Relaxed structures from a DFT study of N on O's site in amorphous In-Zn oxide (In:Zn = 5:1)

They can include metastable forms and reference structures, such as a clean host or a free molecule. Learned potentials proposed many of the starting structures, and made any amorphous part.

A periodic cell (In60NO101Zn12, charge -1), relaxed in HSE06:
174
Lattice="13.3101 0 0 0 13.3101 0 0 0 13.3101" pbc="T T T"
O 12.459 5.439 0.082
O 12.08 12.656 0.124
In 2.617 8.733 0.203
In 12.784 10.535 0.393
O 6.68 0.347 0.487
In 5.64 2.23 0.521
In 9.829 2.525 0.545
O 2.874 12.6 0.501
O 3.554 2.172 0.762
In 7.836 5.168 0.789
Zn 11.112 6.694 0.832
O 0.348 1.884 0.882
In 5.829 8.352 0.883
O 8.03 8.869 0.858
O 9.665 11.996 0.931
In 13.302 3.895 1.109
In 3.557 5.543 1.143
O 7.684 3.128 1.331
O 1.199 9.977 1.402
In 2.081 0.941 1.48
O 4.068 9.507 1.522
In 9.546 10.106 1.717
O 9.504 6.001 1.857
N 6.558 6.432 1.867
In 8.063 13.06 1.869
O 11.249 3.423 1.976
O 9.872 1.06 2.134
O 2.543 7.277 2.137
In 3.06 11.262 2.059
In 11.361 12.826 2.068
O 11.906 10.829 2.374
O 5.431 1.921 2.71
O 12.049 6.725 2.676
O 7.848 11.198 2.708
O 0.943 4.652 2.779
In 8.119 7.588 2.766
O 1.354 12.425 2.758
O 4.114 4.872 2.989
O 6.012 8.767 3.128
In 0.809 6.733 3.156
O 9.791 8.71 3.171
In 10.74 5.01 3.299
O 2.085 1.879 3.449
In 7.476 2.766 3.372
In 0.413 10.438 3.449
In 3.898 8.412 3.473
O 4.555 11.882 3.468
O 7.569 0.724 3.744
In 3.927 2.989 3.686
O 12.18 0.44 3.754
In 10.899 2.113 3.798
In 5.949 5.717 3.753
O 2.515 9.965 3.904
In 6.393 10.606 4.035
In 5.443 0.314 4.099
O 9.288 3.504 4.162
O 0.012 8.554 4.328
In 11.315 7.993 4.365
In 0.862 0.138 4.48
In 0.863 3.452 4.466
O 6.233 3.842 4.617
O 12.131 3.757 4.602
O 7.638 6.798 4.694
O 4.71 6.983 4.911
O 1.775 6.494 4.991
O 10.716 6.056 5.115
O 9.731 11.78 5.061
O 13.166 11.579 5.246
O 4.623 1.735 5.432
O 6.404 12.332 5.437
O 10.15 1.138 5.528
O 2.728 3.709 5.471
In 3.359 11.174 5.457
O 4.887 9.825 5.594
O 2.541 13.026 5.599
Zn 6.282 8.045 5.721
In 8.323 13.283 5.656
O 7.37 9.718 5.799
In 11.419 12.684 5.78
O 0.593 1.808 5.879
In 3.471 5.617 6.04
O 10.137 8.497 6.039
Zn 9.294 2.985 6.18
In 1.46 8.088 6.229
Zn 11.825 4.881 6.335
In 8.98 6.587 6.329
In 2.689 1.662 6.375
In 9.234 10.342 6.452
In 5.962 2.922 6.6
O 7.73 1.802 6.673
O 1.934 10.095 6.723
Zn 13.242 10.454 6.992
O 8.262 4.668 7.115
In 6.169 10.947 7.127
O 5.087 4.704 7.157
O 12.97 8.294 7.244
O 10.92 3.352 7.254
Zn 12.423 1.934 7.403
O 2.935 7.068 7.381
O 7.19 7.32 7.424
O 11.32 10.733 7.495
O 8.139 11.97 7.474
O 11.978 0.071 7.639
O 13.226 5.132 7.643
O 4.323 11.851 7.592
O 10.528 6.491 7.982
In 10.964 8.614 8.031
O 3.142 1.396 8.282
In 6.538 5.561 8.45
O 9.071 9.476 8.492
Zn 7.739 1.386 8.643
O 5.805 1.75 8.622
In 2.557 10.95 8.559
In 9.748 4.59 8.663
In 13.127 6.802 8.815
In 4.595 0.047 9.027
O 0.207 2.214 9.021
O 0.447 10.891 9.006
Zn 12.976 3.979 9.235
In 7.343 8.41 9.234
O 6.561 10.35 9.224
In 11.947 12.027 9.225
In 3.508 7.522 9.303
O 3.814 9.568 9.387
In 8.504 11.368 9.545
O 8.673 2.845 9.638
O 1.423 7.842 9.597
O 5.636 7.177 9.744
O 8.323 5.648 9.825
O 8.463 0.149 9.912
In 1.858 1.408 9.884
O 12 8.424 9.947
O 2.76 12.548 9.926
O 11.109 3.805 10.043
O 5.83 4.45 10.107
Zn 4.995 2.736 10.175
O 13.145 5.473 10.547
O 10.56 10.992 10.518
In 10.215 1.873 10.66
In 0.593 9.33 10.672
O 5.51 12.544 10.736
O 11.519 0.237 10.753
O 3.236 2.618 10.822
O 3.195 6.049 10.758
In 4.942 10.475 10.918
O 8.529 8.587 11.023
In 7.606 3.919 11.135
In 10.585 8.879 11.39
Zn 8.615 6.688 11.475
In 5.085 5.908 11.614
In 7.19 0.191 11.734
O 1.256 0.623 11.69
O 6.39 2.221 11.751
In 11.307 4.867 11.8
In 1.371 6.111 11.768
O 0.272 10.961 11.841
O 8.219 11.543 11.761
In 2.137 12.058 11.94
O 3.069 10.211 11.973
O 10.44 6.829 12.191
In 10.209 12.333 12.186
O 7.098 5.807 12.264
O 5.915 9.365 12.331
O 9.274 0.998 12.406
In 12.771 1.044 12.438
O 11.493 2.656 12.424
O 0.992 8.03 12.421
Zn 7.753 9.804 12.444
Zn 3.109 3.297 12.564
O 9.228 4.152 12.577
O 4.799 4.342 13.141
O 4.207 7.177 13.231
O 1.896 4.733 13.285
O 10.98 9.561 13.297
